Relaxed structures from a DFT study of the fcc Ir(111) / 6.9 Cl atoms per nm² / fcc Ir(111) junction

They can include metastable forms and reference structures, such as a clean host or a free molecule. Learned potentials proposed many of the starting structures, and made any amorphous part.

The stack (Cl4Ir93), relaxed in r2SCAN under constraints:
97
Lattice="8.1564 0 0 -4.0782 7.0637 0 0 0 36" pbc="T T F"
Ir 0 1.57 6.5
Ir 2.719 1.57 6.5
Ir 5.438 1.57 6.5
Ir -1.359 3.924 6.5
Ir 1.359 3.924 6.5
Ir 4.078 3.924 6.5
Ir -2.719 6.279 6.5
Ir 0 6.279 6.5
Ir 2.719 6.279 6.5
Ir 1.359 0.785 8.72
Ir 4.078 0.785 8.72
Ir 6.797 0.785 8.72
Ir 0 3.139 8.72
Ir 2.719 3.139 8.72
Ir 5.438 3.139 8.72
Ir -1.359 5.494 8.72
Ir 1.359 5.494 8.72
Ir 4.078 5.494 8.72
Ir 1.361 2.358 10.935
Ir 4.083 2.355 10.919
Ir 6.796 2.353 10.92
Ir -0.003 4.703 10.923
Ir 2.715 4.708 10.929
Ir 5.438 4.705 10.919
Ir -1.364 7.06 10.919
Ir 1.356 7.06 10.924
Ir 4.079 7.061 10.921
Ir -0.011 1.566 13.145
Ir 2.709 1.573 13.118
Ir 5.436 1.568 13.137
Ir 1.353 3.917 13.136
Ir 0.011 6.279 13.142
Ir 2.704 6.278 13.145
Ir -1.354 3.928 13.169
Ir 4.063 3.921 13.157
Ir -2.72 6.28 13.152
Ir 1.373 0.799 15.339
Ir 4.044 0.829 15.288
Ir 6.769 0.793 15.338
Ir 5.431 3.146 15.306
Ir -1.334 5.513 15.312
Ir 4.063 5.504 15.3
Ir -0.003 3.139 15.421
Ir 2.728 3.142 15.441
Ir 1.363 5.406 15.352
Cl 5.875 0.589 17.629
Ir 0.143 1.397 17.628
Ir 2.679 1.516 17.629
Cl 5.63 3.499 17.629
Ir 1.367 3.799 17.628
Cl 4.151 5.985 17.629
Cl -0.953 6.149 17.629
Ir -0.003 3.139 19.836
Ir 2.728 3.142 19.816
Ir 1.373 0.799 19.918
Ir 6.769 0.792 19.919
Ir 1.363 5.406 19.905
Ir -1.334 5.512 19.945
Ir 4.044 0.829 19.969
Ir 5.431 3.146 19.951
Ir 4.063 5.504 19.957
Ir -0.011 1.566 22.112
Ir 2.71 1.573 22.139
Ir 5.436 1.568 22.12
Ir -1.353 3.928 22.088
Ir 1.353 3.917 22.121
Ir 4.063 3.921 22.1
Ir -2.72 6.28 22.105
Ir 0.012 6.279 22.115
Ir 2.704 6.278 22.112
Ir 1.362 2.358 24.322
Ir 4.084 2.355 24.338
Ir 6.797 2.353 24.337
Ir -0.002 4.703 24.334
Ir 2.716 4.708 24.328
Ir 5.438 4.705 24.338
Ir -4.077 7.061 24.336
Ir -1.363 7.06 24.338
Ir 1.356 7.059 24.332
Ir 1.36 0.785 26.536
Ir 4.079 0.785 26.536
Ir 6.798 0.785 26.536
Ir 0.001 3.139 26.536
Ir 2.719 3.139 26.536
Ir 5.438 3.139 26.536
Ir -1.359 5.494 26.536
Ir 1.36 5.494 26.536
Ir 4.079 5.494 26.536
Ir 0.001 1.569 28.756
Ir 2.719 1.569 28.756
Ir 5.438 1.569 28.756
Ir -1.359 3.924 28.756
Ir 1.36 3.924 28.756
Ir 4.079 3.924 28.756
Ir -2.718 6.279 28.756
Ir 0.001 6.279 28.756
Ir 2.719 6.279 28.756

The stack (Cl4Ir93), relaxed in r2SCAN under constraints:
97
Lattice="8.1564 0 0 -4.0782 7.0637 0 0 0 36" pbc="T T F"
Ir 0 1.57 6.5
Ir 2.719 1.57 6.5
Ir 5.438 1.57 6.5
Ir -1.359 3.924 6.5
Ir 1.359 3.924 6.5
Ir 4.078 3.924 6.5
Ir -2.719 6.279 6.5
Ir 0 6.279 6.5
Ir 2.719 6.279 6.5
Ir 1.359 0.785 8.72
Ir 4.078 0.785 8.72
Ir 6.797 0.785 8.72
Ir 0 3.139 8.72
Ir 2.719 3.139 8.72
Ir 5.438 3.139 8.72
Ir -1.359 5.494 8.72
Ir 1.359 5.494 8.72
Ir 4.078 5.494 8.72
Ir 2.719 0 10.912
Ir 8.153 0 10.912
Ir 1.362 2.348 10.908
Ir -1.359 2.357 10.917
Ir 4.074 2.353 10.916
Ir -0.008 4.708 10.908
Ir 2.719 4.713 10.908
Ir 5.435 4.706 10.913
Ir 1.361 7.061 10.916
Ir 2.709 1.565 13.144
Ir 5.436 1.569 13.147
Ir -1.359 3.933 13.143
Ir -2.721 6.28 13.119
Ir 2.724 6.272 13.143
Ir 0.013 1.579 13.15
Ir 1.358 3.923 13.155
Ir 4.061 3.931 13.151
Ir 0 6.261 13.152
Ir 5.421 0.01 15.326
Ir 6.799 2.336 15.326
Ir 4.094 2.364 15.326
Ir 0.002 0.005 15.395
Ir 1.347 2.291 15.371
Ir 2.778 4.728 15.369
Ir 5.431 4.71 15.395
Ir -0.048 4.752 15.37
Ir -1.357 7.058 15.398
Cl 1.358 3.923 17.165
Ir 1.613 0.69 17.685
Cl 3.671 2.031 17.675
Cl -1.436 2.869 17.675
Ir -1.57 5.32 17.683
Ir 4.031 5.761 17.683
Cl 1.843 6.872 17.674
Ir 0.019 0.015 19.95
Ir 1.361 2.333 19.997
Ir -1.338 2.354 20.01
Ir 4.071 2.374 20.011
Ir -0.019 4.72 19.997
Ir 2.74 4.721 19.998
Ir 5.42 4.717 19.953
Ir -1.354 7.043 19.952
Ir 1.35 7.047 20.011
Ir 0.005 1.576 22.179
Ir 2.722 1.562 22.19
Ir 5.438 1.57 22.163
Ir -1.366 3.926 22.19
Ir 1.36 3.925 22.159
Ir 4.071 3.924 22.18
Ir -2.719 6.28 22.196
Ir 0.004 6.272 22.179
Ir 2.725 6.284 22.19
Ir 1.362 0.784 24.398
Ir 4.076 0.778 24.391
Ir 6.802 0.787 24.391
Ir -0.001 3.145 24.424
Ir 2.713 3.137 24.423
Ir 5.432 3.142 24.391
Ir -1.363 5.491 24.398
Ir 1.364 5.49 24.423
Ir 4.076 5.497 24.398
Ir 1.357 2.353 26.607
Ir 4.076 2.353 26.607
Ir 6.795 2.353 26.607
Ir -0.002 4.708 26.607
Ir 2.717 4.708 26.607
Ir 5.436 4.708 26.607
Ir -1.361 7.062 26.607
Ir 1.357 7.062 26.607
Ir 4.076 7.062 26.607
Ir -0.002 1.569 28.827
Ir 2.717 1.569 28.827
Ir 5.436 1.569 28.827
Ir -1.361 3.923 28.827
Ir 1.357 3.923 28.827
Ir 4.076 3.923 28.827
Ir -2.721 6.278 28.827
Ir -0.002 6.278 28.827
Ir 2.717 6.278 28.827

The stack (Cl4Ir94), relaxed in r2SCAN under constraints:
98
Lattice="8.1564 0 0 -4.0782 7.0637 0 0 0 36" pbc="T T F"
Ir 0 1.57 6.5
Ir 2.719 1.57 6.5
Ir 5.438 1.57 6.5
Ir -1.359 3.924 6.5
Ir 1.359 3.924 6.5
Ir 4.078 3.924 6.5
Ir -2.719 6.279 6.5
Ir 0 6.279 6.5
Ir 2.719 6.279 6.5
Ir 1.359 0.785 8.72
Ir 4.078 0.785 8.72
Ir 6.797 0.785 8.72
Ir 0 3.139 8.72
Ir 2.719 3.139 8.72
Ir 5.438 3.139 8.72
Ir -1.359 5.494 8.72
Ir 1.359 5.494 8.72
Ir 4.078 5.494 8.72
Ir 2.714 -0.001 10.928
Ir 5.436 0.001 10.919
Ir 8.149 -0.001 10.909
Ir 6.8 2.346 10.927
Ir 1.358 2.352 10.92
Ir 4.075 2.351 10.92
Ir -0.001 4.707 10.927
Ir 2.719 4.704 10.927
Ir 5.436 4.708 10.922
Ir 0 1.569 13.14
Ir -1.351 3.916 13.144
Ir 1.344 3.927 13.148
Ir 4.078 3.931 13.146
Ir -2.733 6.278 13.143
Ir 0.018 6.282 13.129
Ir 2.714 6.283 13.141
Ir 2.706 1.559 13.154
Ir 5.452 1.57 13.159
Ir 4.077 0.814 15.305
Ir 2.727 3.124 15.286
Ir 5.432 3.167 15.317
Ir -1.342 5.524 15.257
Ir 4.06 5.507 15.341
Ir 1.321 0.771 15.386
Ir 6.796 0.785 15.404
Ir -0.017 3.102 15.428
Ir 1.376 5.464 15.392
Cl -0.989 5.693 17.529
Cl 4.536 0.894 17.702
Ir -0.098 1.501 17.705
Cl 2.504 2.892 17.687
Cl 5.227 3.662 17.724
Ir 0.709 4.229 17.72
Ir 2.371 6.484 17.721
Ir -3.29 6.063 17.841
Ir 1.163 0.773 19.984
Ir 6.636 0.808 20.027
Ir -0.179 3.129 19.977
Ir 1.186 5.5 20.041
Ir 3.896 0.796 20.092
Ir 2.555 3.135 20.12
Ir 5.272 3.157 20.102
Ir -1.574 5.518 20.11
Ir 3.851 5.493 20.11
Ir -0.195 4.71 22.236
Ir 2.522 0.018 22.251
Ir 5.249 0.013 22.259
Ir 7.955 0.019 22.281
Ir 1.152 2.355 22.255
Ir 3.889 2.362 22.26
Ir 6.605 2.365 22.262
Ir 2.497 4.716 22.278
Ir 5.228 4.723 22.274
Ir -0.204 1.581 24.481
Ir 2.513 1.573 24.473
Ir 5.231 1.581 24.495
Ir -1.562 3.936 24.495
Ir 1.142 3.928 24.505
Ir 3.869 3.932 24.481
Ir -2.922 6.286 24.479
Ir -0.201 6.284 24.492
Ir 2.512 6.291 24.474
Ir 1.155 0.792 26.689
Ir 3.874 0.792 26.689
Ir 6.593 0.792 26.689
Ir -0.204 3.146 26.689
Ir 2.515 3.146 26.689
Ir 5.233 3.146 26.689
Ir -1.564 5.501 26.689
Ir 1.155 5.501 26.689
Ir 3.874 5.501 26.689
Ir 2.515 0.007 28.909
Ir 5.233 0.007 28.909
Ir 7.952 0.007 28.909
Ir 1.155 2.362 28.909
Ir 3.874 2.362 28.909
Ir 6.593 2.362 28.909
Ir -0.204 4.716 28.909
Ir 2.515 4.716 28.909
Ir 5.233 4.716 28.909

The stack (Cl4Ir92), relaxed in r2SCAN under constraints:
96
Lattice="8.1564 0 0 -4.0782 7.0637 0 0 0 36" pbc="T T F"
Ir 0 1.57 6.5
Ir 2.719 1.57 6.5
Ir 5.438 1.57 6.5
Ir -1.359 3.924 6.5
Ir 1.359 3.924 6.5
Ir 4.078 3.924 6.5
Ir -2.719 6.279 6.5
Ir 0 6.279 6.5
Ir 2.719 6.279 6.5
Ir 1.359 0.785 8.72
Ir 4.078 0.785 8.72
Ir 6.797 0.785 8.72
Ir 0 3.139 8.72
Ir 2.719 3.139 8.72
Ir 5.438 3.139 8.72
Ir -1.359 5.494 8.72
Ir 1.359 5.494 8.72
Ir 4.078 5.494 8.72
Ir 0.002 0.001 10.905
Ir -1.36 2.359 10.937
Ir 1.356 2.353 10.932
Ir 4.072 2.351 10.936
Ir 0.001 4.71 10.933
Ir 2.719 4.705 10.932
Ir 5.432 4.713 10.906
Ir -1.362 7.058 10.903
Ir 1.363 7.06 10.937
Ir -0.005 1.575 13.136
Ir 2.713 1.561 13.15
Ir -1.366 3.93 13.147
Ir 1.357 3.922 13.131
Ir 4.073 3.918 13.134
Ir 0.004 6.278 13.132
Ir 5.434 1.567 13.168
Ir -2.721 6.276 13.17
Ir 2.72 6.281 13.153
Ir 1.356 0.799 15.334
Ir 4.053 0.782 15.322
Ir 6.799 0.77 15.318
Ir 5.449 3.155 15.316
Ir -1.341 5.485 15.331
Ir 4.06 5.484 15.33
Ir 2.701 3.112 15.364
Ir -0.012 3.157 15.376
Ir 1.393 5.483 15.381
Cl 7.238 1.065 17.647
Ir 1.105 2.464 17.648
Ir 2.724 4.491 17.595
Ir 0.165 4.894 17.622
Cl 4.065 0.233 17.691
Cl 4.94 3.369 17.651
Cl -2.629 6.207 18.489
Ir 1.31 0.952 19.944
Ir -0.122 3.231 19.914
Ir 2.598 3.188 19.906
Ir 1.241 5.545 19.943
Ir 3.866 5.469 19.923
Ir 4.017 0.847 20
Ir 6.713 0.831 19.962
Ir 5.353 3.175 19.998
Ir 2.611 0.022 22.105
Ir 5.329 0.04 22.123
Ir 8.082 0.033 22.129
Ir 1.258 2.41 22.139
Ir 3.967 2.416 22.126
Ir 6.71 2.43 22.113
Ir -0.13 4.78 22.1
Ir 2.62 4.754 22.137
Ir 5.362 4.784 22.107
Ir -0.098 1.622 24.349
Ir 2.611 1.63 24.345
Ir -1.462 3.977 24.341
Ir -2.819 6.331 24.339
Ir -0.104 6.338 24.347
Ir 2.614 6.325 24.343
Ir 5.33 1.626 24.353
Ir 1.245 3.987 24.364
Ir 3.974 3.982 24.355
Ir 1.253 0.84 26.548
Ir 3.972 0.84 26.548
Ir 6.691 0.84 26.548
Ir -0.106 3.195 26.548
Ir 2.612 3.195 26.548
Ir 5.331 3.195 26.548
Ir -1.466 5.549 26.548
Ir 1.253 5.549 26.548
Ir 3.972 5.549 26.548
Ir 2.612 0.055 28.768
Ir 5.331 0.055 28.768
Ir 8.05 0.055 28.768
Ir 1.253 2.41 28.768
Ir 3.972 2.41 28.768
Ir 6.691 2.41 28.768
Ir -0.106 4.764 28.768
Ir 2.612 4.764 28.768
Ir 5.331 4.764 28.768

The stack (Cl4Ir91), relaxed in r2SCAN under constraints:
95
Lattice="8.1564 0 0 -4.0782 7.0637 0 0 0 36" pbc="T T F"
Ir 0 1.57 6.5
Ir 2.719 1.57 6.5
Ir 5.438 1.57 6.5
Ir -1.359 3.924 6.5
Ir 1.359 3.924 6.5
Ir 4.078 3.924 6.5
Ir -2.719 6.279 6.5
Ir 0 6.279 6.5
Ir 2.719 6.279 6.5
Ir 1.359 0.785 8.72
Ir 4.078 0.785 8.72
Ir 6.797 0.785 8.72
Ir 0 3.139 8.72
Ir 2.719 3.139 8.72
Ir 5.438 3.139 8.72
Ir -1.359 5.494 8.72
Ir 1.359 5.494 8.72
Ir 4.078 5.494 8.72
Ir 1.362 2.354 10.916
Ir 4.075 2.355 10.929
Ir 6.796 2.354 10.926
Ir 0.001 4.712 10.916
Ir 2.719 4.709 10.924
Ir 5.432 4.708 10.935
Ir -1.361 7.063 10.905
Ir 1.358 7.061 10.929
Ir 4.074 7.059 10.935
Ir 0.004 1.566 13.118
Ir 5.443 1.573 13.14
Ir -1.361 3.93 13.118
Ir 2.717 1.558 13.152
Ir 1.357 3.923 13.153
Ir 4.089 3.916 13.151
Ir -2.714 6.281 13.167
Ir -0.011 6.283 13.152
Ir 2.717 6.293 13.151
Ir 1.352 0.799 15.345
Ir 4.08 0.786 15.339
Ir 2.686 3.112 15.341
Ir 0.034 3.159 15.277
Ir -1.351 5.48 15.345
Ir 1.319 5.479 15.341
Ir 6.789 0.736 15.355
Ir 5.391 3.157 15.355
Ir 4.083 5.497 15.384
Cl -1.283 2.399 17.268
Ir 3.789 3.927 17.457
Ir 2.577 6.027 17.457
Cl 1.278 0.916 17.81
Cl -1.286 5.358 17.81
Cl 4.198 0.854 17.85
Ir 4.091 2.427 19.639
Ir 2.692 4.693 19.63
Ir 1.429 7.038 19.639
Ir 0.017 0.005 19.652
Ir -1.335 2.369 19.651
Ir 1.375 2.377 19.716
Ir -2.707 4.721 19.652
Ir 0.027 4.711 19.716
Ir 2.755 1.548 21.827
Ir 0.034 1.577 21.847
Ir 5.448 1.576 21.849
Ir 1.392 3.943 21.822
Ir 4.114 3.936 21.813
Ir -1.336 3.95 21.847
Ir -2.661 6.312 21.798
Ir 0 6.321 21.827
Ir 2.747 6.304 21.813
Ir 1.386 0.795 24.056
Ir 4.101 0.798 24.052
Ir 6.827 0.788 24.053
Ir 0.027 3.155 24.056
Ir 2.743 3.154 24.069
Ir 5.455 3.163 24.053
Ir -1.337 5.512 24.056
Ir 1.384 5.508 24.069
Ir 4.101 5.507 24.062
Ir 0.022 0.013 26.258
Ir 2.741 0.013 26.258
Ir 5.46 0.013 26.258
Ir -1.337 2.368 26.258
Ir 1.382 2.368 26.258
Ir 4.101 2.368 26.258
Ir -2.696 4.722 26.258
Ir 0.022 4.722 26.258
Ir 2.741 4.722 26.258
Ir 0.022 1.583 28.478
Ir 2.741 1.583 28.478
Ir 5.46 1.583 28.478
Ir -1.337 3.937 28.478
Ir 1.382 3.937 28.478
Ir 4.101 3.937 28.478
Ir -2.696 6.292 28.478
Ir 0.022 6.292 28.478
Ir 2.741 6.292 28.478

The stack (Cl4Ir90), relaxed in r2SCAN under constraints:
94
Lattice="8.1564 0 0 -4.0782 7.0637 0 0 0 36" pbc="T T F"
Ir 0 1.57 6.5
Ir 2.719 1.57 6.5
Ir 5.438 1.57 6.5
Ir -1.359 3.924 6.5
Ir 1.359 3.924 6.5
Ir 4.078 3.924 6.5
Ir -2.719 6.279 6.5
Ir 0 6.279 6.5
Ir 2.719 6.279 6.5
Ir 1.359 0.785 8.72
Ir 4.078 0.785 8.72
Ir 6.797 0.785 8.72
Ir 0 3.139 8.72
Ir 2.719 3.139 8.72
Ir 5.438 3.139 8.72
Ir -1.359 5.494 8.72
Ir 1.359 5.494 8.72
Ir 4.078 5.494 8.72
Ir 0.014 0.011 10.932
Ir 2.728 0 10.915
Ir 1.369 2.367 10.913
Ir 4.071 2.357 10.907
Ir 6.792 2.352 10.907
Ir 0.003 4.71 10.908
Ir 2.728 4.732 10.938
Ir 5.433 4.706 10.905
Ir 5.442 0 10.955
Ir 0.002 1.598 13.104
Ir 2.704 1.556 13.096
Ir -2.709 6.253 13.118
Ir 2.745 6.297 13.127
Ir 5.439 1.557 13.164
Ir -1.376 3.904 13.169
Ir 4.059 3.938 13.167
Ir 1.372 3.965 13.159
Ir 0.04 6.265 13.166
Ir -1.395 5.489 15.245
Ir 1.306 0.65 15.343
Ir 3.945 0.795 15.301
Ir 2.628 3.013 15.295
Ir 5.352 3.12 15.292
Ir 0.053 3.194 15.275
Cl 3.204 6.727 15.466
Cl -1.181 2.378 17.151
Cl 0.722 5.631 17.404
Ir 1.289 2.233 17.504
Ir 3.894 2.355 17.531
Cl 4.153 4.727 17.452
Ir -1.299 6.988 17.514
Ir 1.192 0.631 19.628
Ir 3.972 0.692 19.719
Ir -0.116 3.019 19.745
Ir 2.564 3.017 19.722
Ir 1.205 5.391 19.722
Ir 3.95 5.358 19.728
Ir 6.661 0.674 19.793
Ir 5.29 2.994 19.799
Ir -1.499 5.412 19.764
Ir 2.576 1.448 21.942
Ir -0.129 1.451 21.945
Ir -1.492 3.815 21.925
Ir 1.216 3.813 21.919
Ir 2.586 6.145 21.904
Ir -2.86 6.163 21.92
Ir 5.307 1.453 21.955
Ir 3.937 3.806 21.955
Ir -0.138 6.166 21.955
Ir 1.22 2.234 24.148
Ir 3.944 2.239 24.148
Ir 2.579 4.596 24.141
Ir -1.493 6.948 24.15
Ir 3.949 6.95 24.143
Ir 6.665 2.241 24.183
Ir -0.135 4.594 24.182
Ir 5.306 4.595 24.176
Ir 1.224 6.952 24.151
Ir 1.226 0.67 26.361
Ir 3.945 0.67 26.361
Ir 6.664 0.67 26.361
Ir -0.133 3.024 26.361
Ir 2.586 3.024 26.361
Ir 5.305 3.024 26.361
Ir -1.492 5.379 26.361
Ir 1.226 5.379 26.361
Ir 3.945 5.379 26.361
Ir -0.133 1.455 28.581
Ir 2.586 1.455 28.581
Ir 5.305 1.455 28.581
Ir -1.492 3.809 28.581
Ir 1.226 3.809 28.581
Ir 3.945 3.809 28.581
Ir -2.852 6.164 28.581
Ir -0.133 6.164 28.581
Ir 2.586 6.164 28.581

One of the parted halves (ClIr45), relaxed in r2SCAN with the first 18 atoms held:
46
Lattice="8.1564 0 0 -4.0782 7.0637 0 0 0 36" pbc="T T F"
Ir 0 1.57 6.5
Ir 2.719 1.57 6.5
Ir 5.438 1.57 6.5
Ir -1.359 3.924 6.5
Ir 1.359 3.924 6.5
Ir 4.078 3.924 6.5
Ir -2.719 6.279 6.5
Ir 0 6.279 6.5
Ir 2.719 6.279 6.5
Ir 1.359 0.785 8.72
Ir 4.078 0.785 8.72
Ir 6.797 0.785 8.72
Ir 0 3.139 8.72
Ir 2.719 3.139 8.72
Ir 5.438 3.139 8.72
Ir -1.359 5.494 8.72
Ir 1.359 5.494 8.72
Ir 4.078 5.494 8.72
Ir 2.722 0.006 10.932
Ir 5.434 0.005 10.932
Ir 8.155 0 10.923
Ir 1.365 2.355 10.932
Ir 4.078 2.355 10.904
Ir 6.79 2.355 10.931
Ir 0 4.71 10.923
Ir 2.721 4.704 10.932
Ir 5.434 4.704 10.931
Ir -0.002 1.566 13.136
Ir -1.36 3.925 13.135
Ir 1.357 3.924 13.137
Ir -2.724 6.28 13.135
Ir -0.002 6.278 13.137
Ir 2.721 6.281 13.136
Ir 2.699 1.559 13.172
Ir 5.453 1.559 13.171
Ir 4.077 3.944 13.171
Ir 1.398 0.808 15.337
Ir 4.075 0.78 15.314
Ir 6.747 0.81 15.338
Ir 2.712 3.14 15.314
Ir 5.434 3.138 15.314
Ir -0.006 3.168 15.306
Ir 4.075 5.439 15.338
Ir -1.338 5.476 15.306
Ir 1.328 5.477 15.308
Cl 0.003 0.003 17.227

One of the parted halves (Cl3Ir48), relaxed in r2SCAN with the first 18 atoms held:
51
Lattice="8.1564 0 0 -4.0782 7.0637 0 0 0 36" pbc="T T F"
Ir 1.354 0.78 26.604
Ir 4.073 0.78 26.604
Ir 6.792 0.78 26.604
Ir -0.005 3.134 26.604
Ir 2.714 3.134 26.604
Ir 5.433 3.134 26.604
Ir -1.364 5.489 26.604
Ir 1.354 5.489 26.604
Ir 4.073 5.489 26.604
Ir 1.354 2.349 28.824
Ir 4.073 2.349 28.824
Ir 6.792 2.349 28.824
Ir -0.005 4.704 28.824
Ir 2.714 4.704 28.824
Ir 5.433 4.704 28.824
Ir -1.364 7.058 28.824
Ir 1.354 7.058 28.824
Ir 4.073 7.058 28.824
Cl -0.037 2.607 16.011
Cl 1.805 5.741 16.017
Cl -1.836 5.776 16
Ir -0.008 1.465 17.895
Ir -2.816 6.331 17.894
Ir 2.802 6.326 17.89
Ir -0.004 3.157 19.939
Ir -1.347 5.481 19.94
Ir 1.339 5.482 19.943
Ir 1.406 0.811 19.97
Ir 4.074 0.793 20.012
Ir 6.743 0.81 19.968
Ir 2.724 3.13 20.013
Ir 5.427 3.132 20.013
Ir 4.075 5.433 19.968
Ir -1.355 2.35 22.182
Ir 1.347 2.352 22.18
Ir 4.073 2.351 22.172
Ir -2.72 4.714 22.181
Ir -0.006 4.705 22.161
Ir 2.71 4.711 22.181
Ir -1.367 7.053 22.181
Ir 1.357 7.054 22.181
Ir 4.071 7.059 22.182
Ir -0.004 1.573 24.386
Ir 2.714 1.566 24.39
Ir 5.432 1.565 24.389
Ir -1.358 3.923 24.422
Ir 1.348 3.924 24.422
Ir 4.073 3.919 24.389
Ir -2.717 6.271 24.387
Ir -0.005 6.267 24.423
Ir 2.708 6.271 24.386

One of the parted halves (Cl4Ir48), relaxed in r2SCAN with the first 18 atoms held:
52
Lattice="8.1564 0 0 -4.0782 7.0637 0 0 0 36" pbc="T T F"
Ir 1.354 0.78 26.604
Ir 4.073 0.78 26.604
Ir 6.792 0.78 26.604
Ir -0.005 3.134 26.604
Ir 2.714 3.134 26.604
Ir 5.433 3.134 26.604
Ir -1.364 5.489 26.604
Ir 1.354 5.489 26.604
Ir 4.073 5.489 26.604
Ir 1.354 2.349 28.824
Ir 4.073 2.349 28.824
Ir 6.792 2.349 28.824
Ir -0.005 4.704 28.824
Ir 2.714 4.704 28.824
Ir 5.433 4.704 28.824
Ir -1.364 7.058 28.824
Ir 1.354 7.058 28.824
Ir 4.073 7.058 28.824
Cl -1.833 6.311 15.9
Cl 1.797 6.318 15.912
Cl 1.915 2.957 17.525
Cl 6.245 2.96 17.526
Ir 0 1.539 17.902
Ir -2.806 6.385 17.887
Ir 2.803 6.39 17.88
Ir 2.684 3.116 19.918
Ir 5.47 3.117 19.915
Ir 4.075 5.411 19.929
Ir 1.397 0.769 20.004
Ir 4.077 0.752 20.016
Ir 6.757 0.767 20.003
Ir -1.354 5.5 19.965
Ir 1.348 5.5 19.969
Ir -0.001 3.151 20.065
Ir 4.076 2.379 22.104
Ir 2.716 0.005 22.198
Ir 5.435 0.008 22.198
Ir 6.792 2.35 22.19
Ir 1.36 2.354 22.191
Ir -0.004 4.722 22.173
Ir 2.715 4.695 22.163
Ir 5.436 4.698 22.163
Ir 4.075 7.05 22.195
Ir -0.004 1.567 24.382
Ir 2.715 1.564 24.387
Ir 5.433 1.563 24.388
Ir -1.362 3.926 24.424
Ir 1.353 3.926 24.425
Ir 4.074 3.915 24.382
Ir -2.717 6.268 24.386
Ir -0.003 6.274 24.43
Ir 2.71 6.267 24.385

One of the parted halves (Cl3Ir48), relaxed in r2SCAN with the first 18 atoms held:
51
Lattice="8.1564 0 0 -4.0782 7.0637 0 0 0 36" pbc="T T F"
Ir 0 1.57 6.5
Ir 2.719 1.57 6.5
Ir 5.438 1.57 6.5
Ir -1.359 3.924 6.5
Ir 1.359 3.924 6.5
Ir 4.078 3.924 6.5
Ir -2.719 6.279 6.5
Ir 0 6.279 6.5
Ir 2.719 6.279 6.5
Ir 1.359 0.785 8.72
Ir 4.078 0.785 8.72
Ir 6.797 0.785 8.72
Ir 0 3.139 8.72
Ir 2.719 3.139 8.72
Ir 5.438 3.139 8.72
Ir -1.359 5.494 8.72
Ir 1.359 5.494 8.72
Ir 4.078 5.494 8.72
Ir 2.72 0.003 10.924
Ir 5.434 0.004 10.924
Ir 1.363 2.355 10.924
Ir 4.077 2.354 10.894
Ir 6.791 2.354 10.924
Ir -0.001 4.708 10.928
Ir 2.72 4.704 10.923
Ir 5.434 4.704 10.924
Ir 4.077 7.063 10.946
Ir 2.713 1.566 13.126
Ir 5.44 1.567 13.126
Ir -1.348 3.93 13.148
Ir 1.345 3.931 13.149
Ir 4.077 3.927 13.126
Ir -0.001 6.263 13.15
Ir 0 1.576 13.164
Ir -2.713 6.275 13.162
Ir 2.71 6.273 13.163
Ir 1.41 0.812 15.322
Ir 4.076 0.811 15.306
Ir 6.741 0.812 15.322
Ir 2.739 3.125 15.306
Ir 5.414 3.126 15.307
Ir 4.076 5.433 15.322
Ir -0.003 3.18 15.418
Ir -1.328 5.472 15.415
Ir 1.32 5.471 15.42
Ir -0.004 1.475 17.383
Ir -2.81 6.328 17.387
Ir 2.788 6.318 17.383
Cl -0.019 2.489 19.341
Cl -1.919 5.808 19.336
Cl 1.917 5.821 19.346

One of the parted halves (ClIr45), relaxed in r2SCAN with the first 18 atoms held:
46
Lattice="8.1564 0 0 -4.0782 7.0637 0 0 0 36" pbc="T T F"
Ir 1.354 0.78 26.604
Ir 4.073 0.78 26.604
Ir 6.792 0.78 26.604
Ir -0.005 3.134 26.604
Ir 2.714 3.134 26.604
Ir 5.433 3.134 26.604
Ir -1.364 5.489 26.604
Ir 1.354 5.489 26.604
Ir 4.073 5.489 26.604
Ir 1.354 2.349 28.824
Ir 4.073 2.349 28.824
Ir 6.792 2.349 28.824
Ir -0.005 4.704 28.824
Ir 2.714 4.704 28.824
Ir 5.433 4.704 28.824
Ir -1.364 7.058 28.824
Ir 1.354 7.058 28.824
Ir 4.073 7.058 28.824
Cl 0.005 1.567 18.1
Ir 1.415 0.758 19.985
Ir 4.087 0.789 20.009
Ir 6.764 0.76 19.986
Ir 0.008 3.194 19.985
Ir 2.756 3.155 20.016
Ir 5.421 3.156 20.018
Ir -1.35 5.495 20.01
Ir 1.372 5.492 20.01
Ir 4.089 5.464 20.018
Ir 0.006 0.003 22.188
Ir 2.707 0.009 22.153
Ir 5.461 0.009 22.151
Ir -1.351 2.351 22.189
Ir 1.361 2.351 22.189
Ir 4.084 2.354 22.187
Ir -2.714 4.707 22.189
Ir 0.006 4.687 22.153
Ir 2.725 4.708 22.187
Ir 0.001 1.567 24.4
Ir 2.722 1.561 24.392
Ir 5.434 1.561 24.392
Ir -1.356 3.927 24.392
Ir 1.358 3.927 24.392
Ir 4.078 3.921 24.401
Ir -2.712 6.275 24.392
Ir -0.001 6.275 24.421
Ir 2.713 6.275 24.391

One of the parted halves (ClIr45), relaxed in r2SCAN with the first 18 atoms held:
46
Lattice="8.1564 0 0 -4.0782 7.0637 0 0 0 36" pbc="T T F"
Ir 0 1.57 6.5
Ir 2.719 1.57 6.5
Ir 5.438 1.57 6.5
Ir -1.359 3.924 6.5
Ir 1.359 3.924 6.5
Ir 4.078 3.924 6.5
Ir -2.719 6.279 6.5
Ir 0 6.279 6.5
Ir 2.719 6.279 6.5
Ir 1.359 0.785 8.72
Ir 4.078 0.785 8.72
Ir 6.797 0.785 8.72
Ir 0 3.139 8.72
Ir 2.719 3.139 8.72
Ir 5.438 3.139 8.72
Ir -1.359 5.494 8.72
Ir 1.359 5.494 8.72
Ir 4.078 5.494 8.72
Ir -0.001 0.003 10.904
Ir 2.712 0.003 10.931
Ir 5.443 0.003 10.932
Ir -1.357 2.352 10.932
Ir 1.356 2.351 10.931
Ir 4.078 2.357 10.923
Ir -2.722 4.717 10.932
Ir -0.001 4.712 10.923
Ir 2.722 4.717 10.932
Ir 2.718 1.574 13.134
Ir 5.435 1.574 13.137
Ir -1.358 3.93 13.135
Ir 1.354 3.93 13.135
Ir 4.076 3.928 13.137
Ir -0.003 6.279 13.135
Ir -0.002 1.594 13.171
Ir -2.703 6.273 13.171
Ir 2.699 6.273 13.172
Ir 1.355 0.788 15.314
Ir 4.072 0.819 15.306
Ir 6.79 0.791 15.314
Ir -0.004 3.089 15.337
Ir 2.74 3.126 15.306
Ir 5.406 3.127 15.308
Ir -1.41 5.525 15.338
Ir 1.398 5.522 15.337
Ir 4.075 5.494 15.314
Cl 0.004 4.718 17.226
